Relaxed surfaces of Mn2VCo3Ge3 (Ima2)

Miller indices refer to the conventional cell with roughly a = 6.6 Å, b = 11.1 Å, c = 6.5 Å. A slab's termination, or an adsorbate's site, needn't be the most stable one. Unless it was free, the lattice is the bulk crystal's, which may come from another functional.

A (101) slab (18 Co, 18 Ge, 12 Mn and 6 V atoms, net moment 72.6 μB), relaxed in r2SCAN with the first 18 atoms held:
54
Lattice="7.1562 0 0 -1.1429 7.0644 0 0 0 27.3666" pbc="T T F"
Ge 2.148 2.046 11.905
Co 3.452 4.056 11.966
Co -0.158 1.949 12.336
Mn 5.143 6.148 12.365
Co 0.561 6.931 12.686
Mn 0.91 4.266 12.864
V 4.332 1.479 12.967
Ge 5.569 3.698 13.097
Ge 2.725 6.045 13.149
Ge 0.058 0.546 14.217
Co 1.834 2.155 14.279
Co -0.812 5.318 14.649
Mn 3.63 4.157 14.678
Co 3.991 6.824 14.999
Mn 1.305 6.743 15.176
V 6.306 2.611 15.279
Ge 1.143 4.187 15.41
Ge 3.914 1.754 15.462
Ge 5.09 5.831 7.114
Co 0.456 0.551 7.549
Mn 2.383 2.885 7.889
Co 2.914 5.567 7.949
Ge -0.097 2.777 8.126
Co 4.92 3.708 8.067
Ge 2.714 0.384 8.21
Mn 5.206 0.914 8.295
V 0.141 5.271 8.4
Co 5.078 5.977 9.642
Ge 3.439 4.277 9.715
Mn 0.841 0.95 9.992
Co 3.533 1.958 10.005
Co 1.24 3.579 10.257
Mn 5.797 3.422 10.461
V 2.39 6.417 10.572
Ge 5.533 0.909 10.807
Ge -0.011 5.588 10.845
Ge 4.898 5.321 16.544
Co 0.224 0.245 16.575
Mn 2.045 2.482 17.068
Co 2.584 5.073 17.182
Co 4.548 3.139 17.337
Mn 4.871 0.463 17.532
V -0.052 4.759 17.564
Ge 6.741 2.231 17.697
Ge 1.158 7.033 17.673
Co 4.793 5.524 18.907
Co 3.207 1.51 19.16
Co 1 3.298 19.256
Ge 3.241 3.809 19.304
Mn 0.479 0.536 19.412
V 2.056 5.946 19.642
Mn 5.575 2.94 19.761
Ge 5.14 0.449 20.145
Ge -0.271 5.155 20.137

A (231) slab (30 Co, 30 Ge, 20 Mn and 10 V atoms, net moment 120.9 μB), relaxed in r2SCAN with the first 29 atoms held:
90
Lattice="7.1562 0 0 -2.3165 14.1393 0 0 0 25.1678" pbc="T T F"
Co 6.595 2.769 10.583
Co 5.191 9.551 10.933
Ge 1.085 4.403 10.955
Ge 4.385 5.856 11.902
Ge 1.654 8.219 11.936
Ge 2.776 1.107 11.988
Ge 3.19 12.883 11.953
Mn 0.29 0.383 12.099
V 3.968 3.355 12.111
Mn -0.763 7.47 12.188
Mn 3.075 10.343 12.23
Co 0.388 10.184 12.344
Co -0.691 4.772 12.522
Co -1.849 11.842 12.522
Mn 0.693 12.763 12.555
Co 1.301 2.826 12.694
V 1.993 5.842 12.777
Ge 6.151 2.422 12.872
Co 3.818 7.936 12.894
Co 4.731 0.578 13.244
Ge 5.465 9.569 13.266
Ge 1.608 11.022 14.212
Ge -1.122 13.386 14.247
Ge 2.73 3.91 14.264
Ge 0 6.273 14.298
Mn 4.669 5.549 14.41
V 1.191 8.521 14.422
Mn 2.615 1.37 14.541
Mn 3.617 12.636 14.498
Ge 0.379 9.474 7.204
Ge 4.739 11.854 7.229
Ge 1.535 2.411 7.278
Ge 5.897 4.845 7.258
Mn 3.49 4.039 7.642
Mn -1.137 14.055 7.629
V -0.055 7.051 7.729
Mn 2.347 11.095 7.671
Mn 6.204 2.357 7.919
Co 3.556 1.438 8.138
Ge 2.246 6.189 8.074
Co 2.433 8.492 8.106
Co 3.438 13.704 8.087
Co 4.523 6.609 8.162
V 5.147 9.525 8.177
Ge 1.202 13.295 8.153
Co -0.268 11.536 8.266
Co 0.8 4.379 8.531
Ge -0.052 0.691 9.652
Ge 4.443 2.981 9.682
Ge -1.239 7.693 9.728
Ge 3.226 10.025 9.717
Mn 0.719 9.342 9.786
V 4.44 12.279 9.799
Mn 1.976 2.306 9.871
Mn 5.851 5.14 9.875
Co 3.152 4.99 10.032
Co 0.947 6.666 10.17
Mn 3.419 7.541 10.247
Co 1.794 11.94 10.191
Co -0.234 13.745 10.153
V 4.622 0.489 10.31
Ge -0.517 11.402 10.569
Co -0.059 1.229 14.779
Co 4.882 2.941 14.871
Co 3.729 10.017 14.859
Mn 0.238 3.784 14.974
Co 5.755 8.055 15.028
Ge 3.429 7.635 15.115
V -0.787 10.995 15.101
Co 0.988 13.02 15.385
Ge 4.928 0.631 15.454
Co 1.986 5.805 15.506
Mn 1.976 10.928 16.678
V -1.291 13.7 16.678
Mn 3.163 3.875 16.757
Mn -0.124 6.6 16.79
Ge 0.04 9.135 16.753
Ge 4.448 11.524 16.848
Ge 1.279 2.068 16.931
Ge 5.588 4.479 16.923
Co 4.258 6.409 16.881
Co 2.154 8.165 16.935
Co 3.396 1.132 17.036
V 5.975 2.038 17.146
Mn 4.627 8.996 17.072
Co 3.112 13.388 17.176
Co 0.717 4.289 17.466
Co -0.439 11.344 17.489
Ge 2.177 6.036 17.942
Ge 0.91 13.135 17.933

A (110) slab (24 Co, 24 Ge, 16 Mn and 8 V atoms, net moment 85.9 μB), relaxed in r2SCAN with the first 30 atoms held:
72
Lattice="7.1562 0 0 1.603 11.3191 0 0 0 26.106" pbc="T T F"
Co 4.221 3.627 11.118
Co 1.445 9.287 11.118
Ge 2.746 5.485 11.175
Ge 7.126 11.145 11.175
Ge 6.528 3.924 11.445
Ge 3.751 9.583 11.445
Mn 0.853 0.441 11.573
Mn 5.233 6.1 11.573
Ge 2.792 1.997 12.109
Ge 7.172 7.657 12.109
Co 0.791 5.455 12.538
Co 5.171 11.115 12.538
Mn 5.289 1.861 12.707
Mn 2.513 7.52 12.707
Co 0.676 2.715 13.053
Co 5.055 8.375 13.053
Mn 2.908 4.203 13.399
Mn 7.287 9.863 13.399
Co 5.594 4.301 13.568
Co 2.818 9.96 13.568
Ge 7.105 0.602 13.997
Ge 4.328 6.261 13.997
Mn 2.366 1.183 14.533
Mn 6.746 6.843 14.533
Ge 7.674 4.486 14.661
Ge 4.898 10.146 14.661
Ge 4.374 2.773 14.931
Ge 1.598 8.433 14.931
Co 4.941 0.469 14.988
Co 2.164 6.129 14.988
Co 4.683 1.201 7.785
Mn 6.899 2.691 7.84
Mn 4.121 8.327 7.836
Ge 5.398 10.398 8.013
Co 2.332 2.857 8.101
Ge 1.033 4.816 8.051
Co 6.737 8.489 8.143
Ge 4.488 3.237 8.759
Mn 3.331 5.439 8.777
Ge 1.781 8.527 8.778
Mn 7.906 10.829 8.852
Ge 1.169 1.07 9.037
Ge 5.52 6.741 9.052
Co 6.209 4.593 9.324
Co 3.37 10.181 9.291
V 3.598 0.963 9.885
V 7.924 6.547 9.948
Co 6.197 1.938 10.151
Co 3.466 7.594 10.224
V 1.576 3.377 10.288
V 5.955 9.034 10.287
V 6.749 2.417 15.81
V 3.99 8.061 15.819
Co 2.256 3.482 15.886
Co 6.672 9.197 15.947
V 4.751 4.993 16.14
V 1.869 10.644 16.247
Co 7.441 5.17 16.815
Co 4.539 10.779 16.782
Ge 6.075 6.999 17.045
Ge 1.654 1.327 17.072
Mn 4.037 2.284 17.327
Ge 2.568 5.377 17.33
Mn 1.386 7.614 17.257
Ge 5.057 0.011 17.359
Co 6.669 1.509 17.976
Ge 5.934 3.753 18.036
Co 3.956 7.08 17.982
Ge 3.248 9.293 18.12
Mn 1.205 3.422 18.265
Mn 5.706 9.093 18.283
Co 8.19 9.94 18.311
